Relaxed structures from a DFT study of these cases:
- the reaction Al(dmae)* + Hdmae(g) → Al(dmae)2* + H* (on O) (dmae = 2-dimethylaminoethoxide) at a top Al atom (originally bonded to 3 O) on bare α-Al2O3(0001)
- a top Al atom (originally bonded to 3 O) carrying 1 dmae (the surface has 1 H on its O atoms; dmae = 2-dimethylaminoethoxide) on bare α-Al2O3(0001)
- a top Al atom (originally bonded to 3 O) carrying 2 dmae (the surface has 2 H on its O atoms; dmae = 2-dimethylaminoethoxide) on bare α-Al2O3(0001)

They can include metastable forms and reference structures, such as a clean host or a free molecule. Learned potentials proposed many of the starting structures, and made any amorphous part.

A slab (Al56C8H22N2O86), relaxed in r2SCAN+rVV10 with the first 35 atoms held:
174
Lattice="12.5758 0 0 -6.2879 10.891 0 0 0 27.5" pbc="T T F"
Al 0.001 0 6
Al 8.085 1.556 6
Al 3.594 3.112 6
Al -0.897 4.668 6
Al 7.187 6.224 6
Al 2.696 7.78 6
Al -1.796 9.335 6
O 11.002 0.59 6.137
O 1.299 1.069 6.137
O 3.871 1.453 6.137
O 6.511 2.146 6.137
O 9.383 2.625 6.137
O -0.621 3.009 6.137
O 2.019 3.702 6.137
O 4.892 4.181 6.137
O 7.464 4.565 6.137
O -2.472 5.258 6.137
O 0.401 5.737 6.137
O 2.972 6.121 6.137
O 5.612 6.814 6.137
O -4.091 7.293 6.137
O -1.519 7.677 6.137
O 1.121 8.369 6.137
O 3.994 8.848 6.137
O 6.565 9.233 6.137
O -3.37 9.925 6.137
O -0.498 10.404 6.137
O 2.074 10.789 6.137
Al 5.391 1.038 7.002
Al 0.899 2.594 7.002
Al 8.984 4.149 7.002
Al 4.492 5.705 7.002
Al 0.001 7.261 7.002
Al -4.491 8.817 7.002
Al 3.594 10.373 7.002
Al 2.691 0.517 7.284
Al 10.781 2.076 7.287
Al 6.293 3.631 7.282
Al 1.794 5.189 7.284
Al -2.693 6.74 7.284
Al 5.393 8.301 7.282
Al 0.899 9.851 7.281
O 4.282 0.069 8.281
O 6.793 0.57 8.281
O 9.598 0.936 8.277
O -0.208 1.611 8.289
O 2.31 2.109 8.298
O 5.094 2.5 8.298
O 7.863 3.169 8.287
O 10.39 3.665 8.287
O 0.622 4.038 8.28
O 3.376 4.726 8.288
O 5.887 5.228 8.28
O 8.695 5.593 8.276
O -1.102 6.286 8.275
O 1.413 6.783 8.288
O 4.194 7.159 8.28
O 6.955 7.835 8.284
O -3.095 8.34 8.268
O -0.286 8.727 8.283
O 2.483 9.407 8.268
O 4.993 9.9 8.273
O -4.779 10.271 8.28
Al 8.1 1.554 9.18
Al 3.579 3.116 9.21
Al -0.88 4.665 9.176
Al 7.186 6.214 9.187
Al 2.693 7.807 9.185
Al -1.812 9.332 9.165
Al 6.285 10.88 9.188
Al 5.397 1.042 9.534
Al 4.476 5.718 9.524
Al 0.899 2.579 9.588
Al 8.991 4.142 9.614
Al 0.023 7.261 9.617
Al -4.504 8.827 9.604
Al 3.599 10.375 9.569
O -2.268 5.161 10.441
O 8.29 7.178 10.419
O -1.515 7.896 10.432
O 1.326 8.27 10.443
O 8.389 0.103 10.478
O 11.162 0.471 10.496
O 1.125 0.966 10.507
O 3.937 1.644 10.538
O 6.661 2.03 10.496
O 9.179 2.521 10.477
O -0.595 3.208 10.488
O 2.188 3.564 10.505
O 4.702 4.148 10.519
O 7.492 4.787 10.48
O 0.204 5.632 10.483
O 3.005 6.307 10.512
O 5.727 6.659 10.512
O 3.813 8.774 10.477
O 6.558 9.451 10.454
O -3.18 9.799 10.464
O -0.671 10.358 10.509
Al -2.706 6.742 11.268
Al 2.69 0.457 11.528
Al 10.774 2.092 11.478
Al 6.321 3.666 11.459
Al 1.754 5.212 11.531
Al 5.41 8.296 11.485
Al 0.909 9.83 11.499
Al 8.12 1.559 11.766
Al 3.586 3.116 11.828
Al -0.918 4.735 11.777
Al 7.293 6.189 11.827
Al 2.654 7.772 11.776
Al -1.765 9.302 11.757
Al -6.264 10.865 11.781
Al 5.384 1.024 12.337
Al 4.522 5.711 12.282
O 6.973 0.462 12.603
O 9.62 1.149 12.634
O -0.405 1.519 12.622
O 2.47 1.983 12.647
O 5.152 2.698 12.607
O 7.724 3.115 12.611
O -2.04 3.587 12.574
H 9.624 3.917 12.611
O 3.194 4.669 12.616
O 6.096 5.116 12.622
O 1.491 6.697 12.603
O 4.207 7.361 12.594
O 6.815 7.756 12.551
O -2.918 8.206 12.589
O -0.248 8.878 12.583
O 2.304 9.313 12.619
O 5.188 9.769 12.643
Al 3.616 10.377 12.607
O -2.185 10.825 12.616
Al 0.893 2.592 12.66
O 0.586 4.256 12.657
O 8.841 5.901 12.652
O -1.292 6.253 12.71
O -4.76 10.41 12.65
Al -4.514 8.782 13.133
Al 0.053 7.351 13.364
H 7.27 3.028 13.454
Al -2.743 6.797 13.867
H 8.99 3.766 14.467
H 7.369 5.387 14.61
H 3.163 7.692 14.556
O -1.278 7.485 14.739
O -4.101 7.968 14.713
H 1.988 5.631 14.803
H -0.859 9.475 15.009
H 2.43 9.199 15.128
H -2.007 3.957 15.211
H 6.5 7.504 15.167
C 9.503 4.137 15.346
N 1.188 7.517 15.28
C 2.526 8.132 15.321
H 0.376 5.58 15.533
N 9.253 5.584 15.496
C 7.785 5.826 15.518
C 7.513 7.324 15.542
C 1.349 6.073 15.568
C -0.99 8.561 15.602
H 9.147 3.604 16.236
H 2.976 7.977 16.312
C 0.306 8.17 16.291
H -1.797 8.733 16.318
H 7.338 5.331 16.39
H 1.788 5.926 16.563
H 7.588 7.736 16.554
H 0.807 9.044 16.71
H -1.663 5.807 16.764
C -2.731 6.012 16.776
H -2.882 7.078 16.925
H 0.113 7.469 17.109
H 9.379 5.463 17.602

A slab (Al56C8H22N2O86), relaxed in r2SCAN+rVV10 with the first 35 atoms held:
174
Lattice="12.5758 0 0 -6.2879 10.891 0 0 0 27.5" pbc="T T F"
Al 0.001 0 6
Al 8.085 1.556 6
Al 3.594 3.112 6
Al -0.897 4.668 6
Al 7.187 6.224 6
Al 2.696 7.78 6
Al -1.796 9.335 6
O 11.002 0.59 6.137
O 1.299 1.069 6.137
O 3.871 1.453 6.137
O 6.511 2.146 6.137
O 9.383 2.625 6.137
O -0.621 3.009 6.137
O 2.019 3.702 6.137
O 4.892 4.181 6.137
O 7.464 4.565 6.137
O -2.472 5.258 6.137
O 0.401 5.737 6.137
O 2.972 6.121 6.137
O 5.612 6.814 6.137
O -4.091 7.293 6.137
O -1.519 7.677 6.137
O 1.121 8.369 6.137
O 3.994 8.848 6.137
O 6.565 9.233 6.137
O -3.37 9.925 6.137
O -0.498 10.404 6.137
O 2.074 10.789 6.137
Al 5.391 1.038 7.002
Al 0.899 2.594 7.002
Al 8.984 4.149 7.002
Al 4.492 5.705 7.002
Al 0.001 7.261 7.002
Al -4.491 8.817 7.002
Al 3.594 10.373 7.002
Al 2.697 0.515 7.284
Al 10.777 2.076 7.283
Al 6.292 3.63 7.285
Al 1.796 5.19 7.284
Al -2.694 6.742 7.285
Al 5.392 8.299 7.282
Al 0.897 9.853 7.283
O 4.281 0.071 8.278
O 6.797 0.565 8.283
O 9.595 0.932 8.272
O -0.21 1.608 8.287
O 2.304 2.118 8.292
O 5.104 2.498 8.29
O 7.87 3.176 8.28
O 10.399 3.67 8.289
O 0.617 4.038 8.28
O 3.368 4.715 8.302
O 5.883 5.228 8.282
O 8.7 5.597 8.281
O -1.109 6.284 8.277
O 1.408 6.777 8.285
O 4.191 7.154 8.282
O 6.956 7.842 8.281
O -3.094 8.349 8.27
O -0.284 8.718 8.275
O 2.483 9.401 8.27
O 4.99 9.895 8.27
O -4.78 10.282 8.29
Al 8.094 1.561 9.177
Al 3.602 3.094 9.209
Al -0.883 4.676 9.183
Al 7.182 6.22 9.184
Al 2.688 7.795 9.184
Al -1.798 9.341 9.162
Al 6.272 10.873 9.192
Al 0.897 2.582 9.525
Al 4.473 5.71 9.547
Al 5.406 1.039 9.585
Al 8.984 4.143 9.614
Al 0.017 7.263 9.615
Al -4.495 8.839 9.605
Al 3.587 10.368 9.558
O 9.214 2.515 10.447
O 8.289 7.19 10.415
O -1.52 7.885 10.433
O 1.321 8.267 10.441
O 8.392 0.101 10.488
O 11.158 0.458 10.476
O 1.122 1.015 10.534
O 3.908 1.666 10.492
O 6.694 2.042 10.479
O -0.573 3.19 10.497
O 4.692 4.125 10.521
O 7.488 4.799 10.478
O -2.268 5.133 10.477
O 0.189 5.638 10.484
O 2.988 6.311 10.51
O 5.735 6.675 10.504
O 3.812 8.776 10.48
O 6.567 9.467 10.457
O -3.172 9.815 10.474
O -0.667 10.313 10.478
O 2.122 3.547 10.554
Al -2.718 6.743 11.271
Al 10.773 2.064 11.426
Al 2.723 0.476 11.531
Al 6.333 3.658 11.488
Al 5.406 8.302 11.482
Al 0.896 9.836 11.484
Al 1.74 5.228 11.551
Al -1.753 9.307 11.744
Al 8.116 1.584 11.759
Al 3.605 3.107 11.824
Al -0.927 4.743 11.803
Al 7.272 6.212 11.813
Al 2.645 7.776 11.771
Al -6.255 10.867 11.808
Al 0.923 2.601 12.257
Al 4.514 5.718 12.388
O 6.992 0.468 12.623
O 9.628 1.158 12.617
O -0.394 1.547 12.584
O 2.481 1.98 12.622
O 5.153 2.702 12.633
O 7.724 3.119 12.586
O -2.054 3.564 12.606
H 8.47 3.738 12.626
O 0.582 4.245 12.636
O 3.19 4.663 12.62
O 6.096 5.13 12.626
O 8.815 5.921 12.648
O 1.485 6.708 12.615
O 4.196 7.374 12.603
O 6.807 7.772 12.557
O -2.91 8.209 12.581
O -0.25 8.889 12.599
O 2.294 9.319 12.606
O 5.179 9.777 12.641
O -4.74 10.413 12.643
Al 3.605 10.381 12.56
O -2.16 10.826 12.642
Al 5.408 1.035 12.71
O -1.298 6.251 12.731
Al -4.507 8.786 13.127
H -1.732 3.164 13.419
Al 0.049 7.359 13.381
Al -2.752 6.791 13.862
H 8.915 3.717 14.56
H 7.544 4.809 14.554
H 3.163 7.882 14.562
O -4.048 8.009 14.709
H 2.155 5.732 14.761
O -1.277 7.457 14.761
H 2.31 9.325 15.137
H -0.897 9.439 15.137
C 8.376 4.447 15.152
H 6.874 6.86 15.181
N 1.213 7.541 15.294
C 2.495 8.269 15.328
H -1.569 4.324 15.502
H 0.575 5.535 15.514
N 9.297 5.548 15.523
C 1.501 6.11 15.546
C 7.693 7.397 15.674
C -1.003 8.489 15.678
H 8.006 3.965 16.065
C -2.12 4.948 16.207
C 0.305 8.093 16.34
H 2.96 8.148 16.316
H 7.259 8.149 16.34
H -1.809 8.604 16.408
H 1.969 5.981 16.53
C 8.592 6.464 16.459
H -1.461 5.733 16.569
H 0.773 8.949 16.829
H -2.452 4.327 17.047
H -3.228 7.058 16.977
H 0.129 7.33 17.104
H 8.035 5.883 17.203

A slab (Al56C8H22N2O86), relaxed in r2SCAN+rVV10 with the first 35 atoms held:
174
Lattice="12.5758 0 0 -6.2879 10.891 0 0 0 27.5" pbc="T T F"
Al 0.001 0 6
Al 8.085 1.556 6
Al 3.594 3.112 6
Al -0.897 4.668 6
Al 7.187 6.224 6
Al 2.696 7.78 6
Al -1.796 9.335 6
O 11.002 0.59 6.137
O 1.299 1.069 6.137
O 3.871 1.453 6.137
O 6.511 2.146 6.137
O 9.383 2.625 6.137
O -0.621 3.009 6.137
O 2.019 3.702 6.137
O 4.892 4.181 6.137
O 7.464 4.565 6.137
O -2.472 5.258 6.137
O 0.401 5.737 6.137
O 2.972 6.121 6.137
O 5.612 6.814 6.137
O -4.091 7.293 6.137
O -1.519 7.677 6.137
O 1.121 8.369 6.137
O 3.994 8.848 6.137
O 6.565 9.233 6.137
O -3.37 9.925 6.137
O -0.498 10.404 6.137
O 2.074 10.789 6.137
Al 5.391 1.038 7.002
Al 0.899 2.594 7.002
Al 8.984 4.149 7.002
Al 4.492 5.705 7.002
Al 0.001 7.261 7.002
Al -4.491 8.817 7.002
Al 3.594 10.373 7.002
Al 2.693 0.517 7.285
Al 10.781 2.077 7.282
Al 6.292 3.635 7.286
Al 1.797 5.19 7.286
Al -2.696 6.742 7.283
Al 5.395 8.295 7.284
Al 0.896 9.85 7.282
O 4.287 0.07 8.283
O 6.805 0.563 8.294
O 9.592 0.931 8.275
O -0.214 1.604 8.296
O 2.313 2.113 8.302
O 5.1 2.493 8.293
O 7.862 3.167 8.289
O 10.391 3.657 8.275
O 0.62 4.031 8.278
O 3.372 4.732 8.293
O 5.884 5.231 8.281
O 8.691 5.594 8.275
O -1.107 6.289 8.271
O 1.404 6.785 8.279
O 4.194 7.17 8.295
O 6.961 7.841 8.277
O -3.093 8.345 8.269
O -0.287 8.731 8.286
O 2.484 9.399 8.271
O 4.994 9.902 8.27
O -4.774 10.276 8.279
Al 8.103 1.56 9.2
Al 3.595 3.126 9.206
Al -0.882 4.661 9.159
Al 7.176 6.223 9.191
Al 2.675 7.789 9.195
Al -1.813 9.34 9.179
Al 6.296 10.871 9.194
Al 5.401 1.037 9.533
Al 3.598 10.368 9.501
Al 0.899 2.576 9.579
Al 8.975 4.135 9.609
Al 4.485 5.729 9.576
Al 0.013 7.264 9.614
Al -4.495 8.833 9.614
O -2.263 5.137 10.4
O 8.298 7.187 10.422
O -1.531 7.915 10.43
O 6.568 9.451 10.443
O 8.435 0.07 10.515
O 11.118 0.443 10.519
O 1.116 0.969 10.505
O 3.943 1.636 10.541
O 6.668 2.015 10.508
O 9.176 2.521 10.474
O -0.591 3.198 10.5
O 2.179 3.564 10.519
O 4.701 4.12 10.495
O 7.482 4.792 10.479
O 0.209 5.628 10.457
O 2.979 6.338 10.498
O 5.771 6.691 10.501
O 1.306 8.264 10.455
O 3.811 8.82 10.518
O -3.175 9.804 10.473
O -0.67 10.362 10.534
Al -2.696 6.716 11.186
Al 2.686 0.448 11.547
Al 10.763 2.102 11.52
Al 6.318 3.675 11.462
Al 1.756 5.226 11.52
Al 5.454 8.282 11.511
Al 0.882 9.806 11.539
Al 8.126 1.568 11.81
Al 3.599 3.116 11.813
Al -0.921 4.736 11.751
Al 7.303 6.209 11.842
Al 2.653 7.762 11.794
Al -1.813 9.3 11.804
Al -6.247 10.849 11.795
Al 3.613 10.365 12.149
Al 5.388 1.034 12.288
O -1.291 6.33 12.54
O 6.966 0.459 12.607
O 9.636 1.115 12.605
O -0.387 1.524 12.608
O 2.468 1.992 12.64
Al 0.896 2.62 12.558
O 5.157 2.707 12.601
O 7.742 3.138 12.597
O -2.033 3.611 12.603
O 0.581 4.283 12.638
O 3.191 4.657 12.632
Al 4.528 5.703 12.59
O 8.881 5.855 12.587
O 1.506 6.685 12.641
O 4.213 7.359 12.614
O 6.837 7.753 12.621
O -0.29 8.86 12.631
O 2.314 9.317 12.598
O 5.164 9.763 12.587
O -4.748 10.393 12.64
O -2.182 10.849 12.633
H 9.621 3.911 12.676
O 6.118 5.119 12.652
O -2.973 8.269 12.71
Al 0.063 7.324 13.383
Al -4.603 8.816 13.401
H 7.393 3.147 13.49
Al -2.689 6.777 13.703
H 3.03 8.331 14.511
H 1.352 9.994 14.541
H 0.003 0.451 14.604
O -1.235 6.901 14.79
O -3.937 7.515 14.783
H 5.222 9.98 14.882
H 2.338 0.263 15.149
H 2.702 6.702 15.111
N 1.073 8.024 15.216
C 2.523 7.763 15.283
C 0.841 9.481 15.35
N -5.324 9.578 15.253
H -0.221 9.704 15.254
C 6.098 10.498 15.26
H 6.007 7.965 15.586
H -3.283 9.664 15.826
C -4.161 10.308 15.805
C 8.04 7.402 16.041
C -1.056 7.299 16.13
C 6.891 8.396 16.063
H 7.661 6.389 16.219
H 0.803 6.28 16.324
C 0.438 7.31 16.341
H 2.905 8.05 16.273
H -1.499 8.286 16.306
H 1.209 9.825 16.325
H 5.924 10.851 16.285
H -1.532 6.585 16.809
H -3.81 7.632 16.832
H -4.377 10.664 16.819
H 6.632 8.69 17.088
H 0.718 7.767 17.299

A slab (Al56C8H22N2O86), relaxed in r2SCAN+rVV10 with the first 35 atoms held:
174
Lattice="12.5758 0 0 -6.2879 10.891 0 0 0 27.5" pbc="T T F"
Al 0.001 0 6
Al 8.085 1.556 6
Al 3.594 3.112 6
Al -0.897 4.668 6
Al 7.187 6.224 6
Al 2.696 7.78 6
Al -1.796 9.335 6
O 11.002 0.59 6.137
O 1.299 1.069 6.137
O 3.871 1.453 6.137
O 6.511 2.146 6.137
O 9.383 2.625 6.137
O -0.621 3.009 6.137
O 2.019 3.702 6.137
O 4.892 4.181 6.137
O 7.464 4.565 6.137
O -2.472 5.258 6.137
O 0.401 5.737 6.137
O 2.972 6.121 6.137
O 5.612 6.814 6.137
O -4.091 7.293 6.137
O -1.519 7.677 6.137
O 1.121 8.369 6.137
O 3.994 8.848 6.137
O 6.565 9.233 6.137
O -3.37 9.925 6.137
O -0.498 10.404 6.137
O 2.074 10.789 6.137
Al 5.391 1.038 7.002
Al 0.899 2.594 7.002
Al 8.984 4.149 7.002
Al 4.492 5.705 7.002
Al 0.001 7.261 7.002
Al -4.491 8.817 7.002
Al 3.594 10.373 7.002
Al 2.694 0.518 7.285
Al 10.781 2.077 7.279
Al 6.291 3.635 7.284
Al 1.798 5.191 7.284
Al -2.696 6.743 7.284
Al 5.394 8.295 7.283
Al 0.895 9.849 7.285
O 4.283 0.067 8.292
O 6.802 0.561 8.294
O 9.592 0.929 8.275
O -0.214 1.607 8.289
O 2.314 2.115 8.298
O 5.101 2.492 8.29
O 7.861 3.163 8.288
O 10.391 3.653 8.268
O 0.621 4.033 8.276
O 3.374 4.735 8.287
O 5.885 5.232 8.277
O 8.693 5.594 8.274
O -1.109 6.291 8.277
O 1.402 6.786 8.277
O 4.195 7.172 8.293
O 6.963 7.843 8.273
O -3.089 8.349 8.277
O -0.292 8.728 8.299
O 2.484 9.398 8.272
O 4.994 9.903 8.27
O -4.769 10.276 8.281
Al 8.102 1.554 9.201
Al 3.596 3.131 9.198
Al -0.881 4.654 9.155
Al 7.177 6.224 9.186
Al 2.674 7.787 9.191
Al -1.812 9.342 9.208
Al -6.277 10.877 9.182
Al 5.4 1.035 9.534
Al 3.597 10.37 9.509
Al 0.903 2.583 9.582
Al 8.971 4.125 9.601
Al 4.489 5.732 9.579
Al 0.008 7.266 9.621
Al -4.496 8.831 9.607
O -2.254 5.113 10.382
O 8.309 7.195 10.418
O 6.565 9.453 10.44
O 8.43 0.072 10.513
O 11.125 0.451 10.516
O 1.116 0.973 10.485
O 3.935 1.638 10.533
O 6.667 2.015 10.506
O 9.176 2.518 10.471
O -0.59 3.2 10.496
O 2.189 3.577 10.508
O 4.705 4.118 10.485
O 7.481 4.793 10.467
O 0.209 5.628 10.457
O 2.978 6.343 10.488
O 5.783 6.699 10.49
O -1.548 7.91 10.468
O 1.304 8.266 10.454
O 3.813 8.819 10.517
O -3.186 9.782 10.513
O -0.679 10.364 10.539
Al -2.689 6.662 11.166
Al 2.688 0.473 11.521
Al 10.76 2.111 11.515
Al 6.317 3.678 11.456
Al 1.763 5.227 11.511
Al 5.447 8.286 11.495
Al 0.875 9.807 11.54
Al 8.122 1.569 11.809
Al 3.601 3.127 11.803
Al -0.909 4.733 11.752
Al 7.306 6.209 11.829
Al 2.654 7.762 11.787
Al -6.27 10.877 11.766
Al -1.839 9.278 11.875
Al 3.61 10.367 12.194
Al 5.389 1.034 12.29
O 8.898 5.882 12.524
O -1.297 6.324 12.546
O 6.966 0.459 12.61
O 9.635 1.124 12.605
O -0.392 1.533 12.612
O 2.469 2.006 12.633
Al 0.894 2.623 12.621
O 5.156 2.709 12.592
O 7.746 3.147 12.584
O -2.031 3.616 12.601
O 0.588 4.286 12.643
O 3.198 4.663 12.632
O 6.122 5.125 12.642
Al 4.534 5.707 12.64
O 1.511 6.683 12.628
O 4.221 7.362 12.602
O 6.843 7.756 12.614
O -0.286 8.863 12.641
O 2.31 9.313 12.6
O 5.173 9.77 12.593
O -4.767 10.447 12.608
O -2.194 10.864 12.634
H 9.621 3.911 12.671
O -2.965 8.307 12.958
Al -4.613 8.874 13.282
Al 0.078 7.325 13.389
H 7.43 3.194 13.488
Al -2.69 6.678 13.774
H 3.115 8.399 14.504
H 1.361 9.983 14.641
H 0.483 0.294 14.663
O -1.151 6.949 14.78
H 5.621 9.883 14.936
O 8.697 6.64 15.047
H 2.859 6.733 15.034
H -3.493 10.854 15.013
N 1.18 7.974 15.214
N -4.931 9.337 15.214
C 2.639 7.778 15.253
C 6.543 10.335 15.298
C 0.882 9.406 15.428
H -0.19 9.584 15.352
H 6.372 7.75 15.65
H -2.841 9.311 15.562
C -3.68 9.997 15.662
C -0.898 7.15 16.149
C 7.257 8.203 16.104
H 0.98 6.135 16.164
C 0.602 7.153 16.294
C 8.336 7.154 16.27
H 3.022 8.033 16.251
H -6.142 10.655 16.339
H 1.241 9.723 16.417
H -1.323 8.101 16.492
H -1.347 6.348 16.743
H -3.778 10.321 16.703
H -3.398 7.587 16.832
H 7.914 6.369 16.916
H 6.981 8.616 17.084
H 0.92 7.521 17.279

A slab (Al56C8H22N2O86), relaxed in r2SCAN+rVV10 with the first 35 atoms held:
174
Lattice="12.5758 0 0 -6.2879 10.891 0 0 0 27.5" pbc="T T F"
Al 0.001 0 6
Al 8.085 1.556 6
Al 3.594 3.112 6
Al -0.897 4.668 6
Al 7.187 6.224 6
Al 2.696 7.78 6
Al -1.796 9.335 6
O 11.002 0.59 6.137
O 1.299 1.069 6.137
O 3.871 1.453 6.137
O 6.511 2.146 6.137
O 9.383 2.625 6.137
O -0.621 3.009 6.137
O 2.019 3.702 6.137
O 4.892 4.181 6.137
O 7.464 4.565 6.137
O -2.472 5.258 6.137
O 0.401 5.737 6.137
O 2.972 6.121 6.137
O 5.612 6.814 6.137
O -4.091 7.293 6.137
O -1.519 7.677 6.137
O 1.121 8.369 6.137
O 3.994 8.848 6.137
O 6.565 9.233 6.137
O -3.37 9.925 6.137
O -0.498 10.404 6.137
O 2.074 10.789 6.137
Al 5.391 1.038 7.002
Al 0.899 2.594 7.002
Al 8.984 4.149 7.002
Al 4.492 5.705 7.002
Al 0.001 7.261 7.002
Al -4.491 8.817 7.002
Al 3.594 10.373 7.002
Al 2.693 0.518 7.28
Al 10.78 2.077 7.282
Al 6.292 3.634 7.281
Al 1.796 5.187 7.284
Al -2.696 6.742 7.288
Al 5.391 8.297 7.28
Al 0.901 9.852 7.287
O 4.284 0.061 8.291
O 6.788 0.559 8.285
O 9.587 0.933 8.278
O -0.204 1.618 8.263
O 2.317 2.114 8.29
O 5.094 2.489 8.289
O 7.861 3.163 8.289
O 10.382 3.672 8.289
O 0.621 4.057 8.279
O 3.377 4.735 8.274
O 5.89 5.224 8.268
O 8.699 5.592 8.277
O -1.111 6.299 8.289
O 1.402 6.799 8.295
O 4.199 7.153 8.274
O 6.972 7.831 8.271
O -3.083 8.333 8.286
O -0.294 8.733 8.317
O 2.468 9.399 8.29
O 4.987 9.892 8.263
O -4.765 10.265 8.26
Al -6.276 10.88 9.126
Al 8.086 1.542 9.179
Al 3.589 3.135 9.194
Al -0.89 4.684 9.187
Al 7.188 6.215 9.163
Al 2.703 7.782 9.194
Al -1.824 9.335 9.209
Al 5.384 1.041 9.521
Al 0.927 2.587 9.595
Al 8.979 4.162 9.615
Al 4.482 5.709 9.557
Al 0.006 7.28 9.587
Al -4.486 8.795 9.609
Al 3.587 10.356 9.605
O 11.178 0.501 10.414
O -0.6 3.233 10.412
O 3.797 8.726 10.449
O 6.558 9.437 10.401
O 8.395 0.124 10.509
O 1.111 0.956 10.455
O 3.917 1.627 10.543
O 6.65 2.015 10.495
O 9.173 2.513 10.482
O 2.219 3.578 10.465
O 4.696 4.105 10.472
O 7.45 4.761 10.451
O -2.286 5.122 10.501
O 0.212 5.68 10.501
O 2.998 6.316 10.502
O 5.766 6.679 10.464
O 8.305 7.157 10.45
O -1.494 7.89 10.531
O 1.287 8.276 10.535
O -3.185 9.799 10.469
O -0.677 10.413 10.586
Al 10.806 2.113 11.23
Al 6.272 3.649 11.422
Al 5.404 8.291 11.421
Al 2.647 0.49 11.525
Al 1.781 5.172 11.483
Al -2.719 6.718 11.505
Al 0.95 9.876 11.579
Al 7.198 6.194 11.737
Al 6.288 10.854 11.666
Al 8.141 1.556 11.789
Al 3.551 3.088 11.814
Al -0.961 4.617 11.819
Al 2.717 7.817 11.799
Al -1.857 9.312 11.837
Al 5.376 0.993 12.219
O 6.793 7.729 12.545
O 5.161 9.761 12.49
O 6.976 0.492 12.64
O -0.418 1.492 12.567
O 5.131 2.667 12.577
O 7.693 3.108 12.618
O 10.618 3.385 12.649
O 0.62 4.23 12.573
O 3.179 4.624 12.643
H 8.861 4.802 12.635
O 6.062 5.099 12.613
Al 4.48 5.699 12.587
O 8.706 5.76 12.615
O 1.59 6.678 12.629
Al -0.004 7.243 12.582
O 4.237 7.371 12.637
O -0.282 8.916 12.648
O -4.809 10.434 12.59
O -2.232 10.862 12.639
O 2.39 2.003 12.652
O -1.316 6.168 12.661
O -3 8.207 12.663
O 2.378 9.35 12.699
O 9.635 1.121 12.753
Al 0.861 2.624 13.111
Al -4.568 8.807 13.082
Al 3.713 10.329 13.191
H 7.138 2.99 13.396
Al 10.85 2.028 13.825
H 0.29 0.11 14.415
H 8.585 4.151 14.533
H 5.521 8.563 14.546
O 10.824 0.149 14.718
O -0.073 2.555 14.698
H -2.39 4.836 14.705
H 7.047 6.735 14.902
N -5.031 8.777 15.04
C 5.851 10.633 15.138
C 9.435 4.225 15.203
H -3.814 7.063 15.168
H 8.09 1.915 15.253
C 6.095 9.129 15.282
H -0.328 4.468 15.439
C 7.75 7.365 15.444
H -4.157 10.665 15.433
N 9.956 2.864 15.485
H -3.087 9.282 15.642
C -0.252 3.432 15.79
C -4.104 9.642 15.803
C 8.852 2.04 16.023
H 12.345 0.237 16.092
H 9.123 4.687 16.147
H 9.233 1.059 16.294
H 5.838 8.777 16.29
C -1.521 2.967 16.484
H 0.594 3.366 16.482
H 7.605 7.261 16.525
H 11.219 1.967 16.89
H 8.407 2.529 16.897
H -4.34 9.61 16.872
H -1.817 3.635 17.3
